Relaxed structures: P-6m2 LiPd(10-10) on C2/m MgMoO4(110)

8 cells of LiPd(10-10) on 2 of MgMoO4(110), with [2-42-3] along [001]; the film is strained by +1.8% and +1.6% in the plane and −1.0% along its normal. The learned potential PET-MAD placed the film on the substrate, for up to three pairs of terminations. DFT then relaxed up to 6 Å on each side of the interface, with the rest of the substrate held and the rest of the film rigid, and the same atoms of each slab alone.

The interface (40 Li, 24 Mg, 24 Mo, 96 O and 40 Pd atoms), relaxed in r2SCAN+rVV10:
224
Lattice="1.5586 6.8432 0 -13.7734 0 0 0 0 44.8" pbc="T T F"
O -8.261 4.83 7.098
O -1.375 4.83 7.098
O -8.611 0.81 7.329
O -1.724 0.81 7.329
O -6.587 2.544 7.354
O 0.299 2.544 7.354
O -10.639 3.111 7.529
O -3.753 3.111 7.529
O -12.357 5.367 7.534
O -5.47 5.367 7.534
O -11.443 0.213 7.591
O -4.556 0.213 7.591
Mg -8.633 2.883 7.558
Mg -1.746 2.883 7.558
Mg -13.455 0.488 7.726
Mg -6.568 0.488 7.726
Mo -8.282 6.407 7.879
Mo -1.395 6.407 7.879
Mo -12.217 3.679 8.03
Mo -5.33 3.679 8.03
O -8.772 3.067 9.528
O -1.885 3.067 9.528
O -7.988 6.157 9.587
O -1.101 6.157 9.587
O -13.155 0.652 9.684
O -6.268 0.652 9.684
O -12.422 3.63 9.763
O -5.536 3.63 9.763
Mo -9.012 2.995 11.246
Mo -2.126 2.995 11.246
Mo -12.897 0.252 11.354
Mo -6.01 0.252 11.354
Mg -7.749 6.198 11.622
Mg -0.863 6.198 11.622
O -9.775 6.378 11.598
O -2.888 6.378 11.598
O -8.863 1.319 11.73
O -1.976 1.319 11.73
O -10.59 3.532 11.709
O -3.703 3.532 11.709
O -5.69 5.842 11.715
O 1.197 5.842 11.715
Mg -12.572 3.787 11.796
Mg -5.685 3.787 11.796
O -7.788 4.106 12.051
O -0.901 4.106 12.051
O -12.881 1.812 12.252
O -5.995 1.812 12.252
O -7.569 6.262 13.727
O -0.682 6.262 13.727
O -12.662 3.969 13.928
O -5.776 3.969 13.928
Mg -7.879 4.287 14.183
Mg -0.992 4.287 14.183
Mg -12.694 1.882 14.336
Mg -5.808 1.882 14.336
O -7.87 2.239 14.293
O -0.983 2.239 14.293
O -11.593 6.76 14.327
O -4.707 6.76 14.327
O -10.666 1.673 14.415
O -3.779 1.673 14.415
O -9.87 4.514 14.39
O -2.984 4.514 14.39
Mo -9.094 0.965 14.658
Mo -2.208 0.965 14.658
Mo -11.466 5.067 14.799
Mo -4.579 5.067 14.799
O -7.916 4.522 16.184
O -1.029 4.522 16.184
O -8.836 0.556 16.331
O -1.949 0.556 16.331
O -12.446 2.078 16.352
O -5.559 2.078 16.352
O -11.808 4.955 16.498
O -4.921 4.955 16.498
Mo -8.258 4.41 17.884
Mo -1.371 4.41 17.884
Mo -12.188 1.669 18.024
Mo -5.301 1.669 18.024
Mg -8.588 0.752 18.346
Mg -1.701 0.752 18.346
O -10.616 0.961 18.267
O -3.729 0.961 18.267
O -9.853 4.963 18.293
O -2.967 4.963 18.293
O -13.412 0.395 18.39
O -6.526 0.395 18.39
O -8.13 2.718 18.356
O -1.243 2.718 18.356
Mg -11.845 5.19 18.499
Mg -4.958 5.19 18.499
O -7.061 5.509 18.754
O -0.174 5.509 18.754
O -12.154 3.215 18.955
O -5.268 3.215 18.955
O -8.401 0.822 20.43
O -1.514 0.822 20.43
O -11.936 5.372 20.631
O -5.049 5.372 20.631
O -12.402 1.3 20.949
O -5.539 1.307 20.949
Mg -7.139 5.679 20.905
Mg -0.261 5.69 20.927
O -2.243 5.933 20.927
O -9.959 3.106 21.005
Mg -11.979 3.272 21.041
Mg -5.091 3.274 21.045
O -7.159 3.616 20.96
O -0.257 3.629 21.018
O -3.058 3.104 21.058
O -9.123 5.916 21.229
Mo -8.413 2.388 21.322
Mo -1.51 2.376 21.343
Mo -3.806 6.474 21.43
Mo -10.747 6.479 21.49
O -6.989 5.661 22.918
O -8.246 2.049 23.027
O -1.323 1.974 23.026
O -0.471 5.889 22.953
O -4.834 3.315 23.067
O -11.704 3.357 23.07
O -11.223 6.441 23.155
O -3.976 6.409 23.158
Mo -7.464 5.857 24.581
Mo -0.656 5.761 24.685
O -9.049 6.565 24.698
Mo -11.511 3.119 24.79
Mo -4.593 3.139 24.79
Mg -1.005 2.11 25.011
Mg -7.92 2.275 25.011
O -0.441 4.042 25.129
Mg -11.04 6.635 25.123
Mg -4.208 6.715 25.122
O -5.884 1.899 25.204
O -9.905 2.515 25.219
O -2.993 2.513 25.161
O -7.852 0.223 25.294
O -12.714 1.811 25.275
O -2.235 6.317 25.286
O -0.967 0.058 25.403
O -7.57 4.261 25.392
O -4.761 4.807 25.428
O -11.504 4.728 25.588
Li 0.809 5.961 27.369
Pd -8.113 0.244 27.531
Pd -9.455 2.7 27.532
Pd -0.53 3.703 27.497
Pd -5.336 4.539 27.547
Li -7.948 4.769 27.473
Pd -1.813 6.212 27.536
Pd -13.038 1.21 27.561
Pd -4.417 1.895 27.597
Pd -10.523 5.339 27.598
Li -10.625 0.539 27.982
Li -2.97 4.011 28.024
Li -1.891 1.496 28.073
Li -6.834 2.402 28.103
Li -11.872 3.316 28.192
Li -4.162 6.657 28.316
Pd -8.739 1.505 29.83
Pd -1.118 4.946 29.827
Pd -6.067 5.781 29.843
Pd -11.025 6.687 29.833
Pd -3.776 0.659 29.894
Pd 0.005 2.407 29.852
Pd -4.944 3.227 29.874
Pd -9.866 4.068 29.857
Li -1.284 0.201 30.401
Li -7.422 3.679 30.433
Li -12.389 4.572 30.435
Li -8.548 6.199 30.369
Li -6.284 1.105 30.544
Li -11.238 1.938 30.452
Li -2.451 2.803 30.495
Li -3.571 5.332 30.509
Pd -10.466 5.373 32.147
Pd -8.2 0.232 32.154
Pd -13.174 1.095 32.151
Pd -4.359 1.948 32.181
Pd -9.326 2.788 32.16
Pd -0.527 3.669 32.162
Pd -5.504 4.517 32.166
Pd -1.658 6.22 32.168
Li -10.679 0.664 32.92
Li -1.876 1.519 32.92
Li -6.846 2.374 32.92
Li -11.816 3.23 32.92
Li -3.013 4.085 32.92
Li -7.983 4.941 32.92
Li 0.82 5.796 32.92
Li -4.15 6.651 32.92
Pd -3.788 0.665 34.508
Pd -8.758 1.52 34.508
Pd 0.045 2.376 34.508
Pd -4.926 3.231 34.508
Pd -9.896 4.087 34.508
Pd -1.093 4.942 34.508
Pd -6.063 5.797 34.508
Pd -11.033 6.653 34.508
Li -1.302 0.24 35.297
Li -6.272 1.096 35.297
Li -11.243 1.951 35.297
Li -2.439 2.806 35.297
Li -7.41 3.662 35.297
Li -12.38 4.517 35.297
Li -3.577 5.373 35.297
Li -8.547 6.228 35.297
Pd -8.188 0.237 36.837
Pd -13.158 1.093 36.837
Pd -4.355 1.948 36.837
Pd -9.325 2.804 36.837
Pd -0.522 3.659 36.837
Pd -5.492 4.514 36.837
Pd -10.463 5.37 36.837
Pd -1.659 6.225 36.837
Li -10.673 0.664 37.735
Li -1.87 1.52 37.735
Li -6.84 2.375 37.735
Li -11.811 3.23 37.735
Li -3.007 4.086 37.735
Li -7.978 4.941 37.735
Li 0.826 5.796 37.735
Li -4.145 6.652 37.735

The strained slab of P-6m2 LiPd(10-10) alone (40 Li and 40 Pd atoms), relaxed in r2SCAN+rVV10:
80
Lattice="1.5586 6.8432 0 -13.7734 0 0 0 0 24" pbc="T T F"
Pd -8.154 0.24 6.964
Pd -13.12 1.096 6.961
Pd -4.324 1.952 6.962
Pd -9.292 2.807 6.963
Pd -0.488 3.663 6.957
Pd -5.459 4.518 6.963
Pd -10.428 5.375 6.965
Pd -1.628 6.229 6.958
Li -10.639 0.666 7.178
Li -1.839 1.52 7.199
Li -6.811 2.38 7.165
Li -11.778 3.235 7.182
Li -2.977 4.087 7.175
Li -7.949 4.944 7.159
Li 0.857 5.799 7.174
Li -4.113 6.657 7.168
Pd -3.772 0.658 9.213
Pd -8.746 1.514 9.215
Pd 0.053 2.368 9.213
Pd -4.909 3.226 9.214
Pd -9.881 4.08 9.214
Pd -1.079 4.936 9.21
Pd -6.049 5.791 9.214
Pd -11.019 6.649 9.216
Li -1.294 0.225 9.735
Li -6.262 1.084 9.722
Li -11.233 1.94 9.726
Li -2.432 2.794 9.741
Li -7.4 3.647 9.721
Li -12.372 4.504 9.728
Li -3.567 5.36 9.725
Li -8.537 6.21 9.727
Pd -8.186 0.225 11.502
Pd -13.16 1.081 11.503
Pd -4.355 1.934 11.501
Pd -9.324 2.791 11.503
Pd -0.524 3.646 11.501
Pd -5.491 4.501 11.502
Pd -10.461 5.356 11.5
Pd -1.658 6.21 11.501
Li -10.675 0.649 12.227
Li -1.872 1.504 12.227
Li -6.842 2.36 12.227
Li -11.812 3.215 12.227
Li -3.009 4.07 12.227
Li -7.98 4.926 12.227
Li 0.824 5.781 12.227
Li -4.146 6.637 12.227
Pd -3.785 0.65 13.815
Pd -8.755 1.506 13.815
Pd 0.048 2.361 13.815
Pd -4.922 3.216 13.815
Pd -9.892 4.072 13.815
Pd -1.089 4.927 13.815
Pd -6.059 5.783 13.815
Pd -11.029 6.638 13.815
Li -1.299 0.226 14.605
Li -6.269 1.081 14.605
Li -11.239 1.936 14.605
Li -2.436 2.792 14.605
Li -7.406 3.647 14.605
Li -12.376 4.503 14.605
Li -3.573 5.358 14.605
Li -8.543 6.213 14.605
Pd -8.185 0.223 16.144
Pd -13.155 1.078 16.144
Pd -4.352 1.933 16.144
Pd -9.322 2.789 16.144
Pd -0.518 3.644 16.144
Pd -5.489 4.5 16.144
Pd -10.459 5.355 16.144
Pd -1.656 6.21 16.144
Li -10.67 0.649 17.043
Li -1.867 1.505 17.043
Li -6.837 2.36 17.043
Li -11.807 3.216 17.043
Li -3.004 4.071 17.043
Li -7.974 4.926 17.043
Li 0.829 5.782 17.043
Li -4.141 6.637 17.043
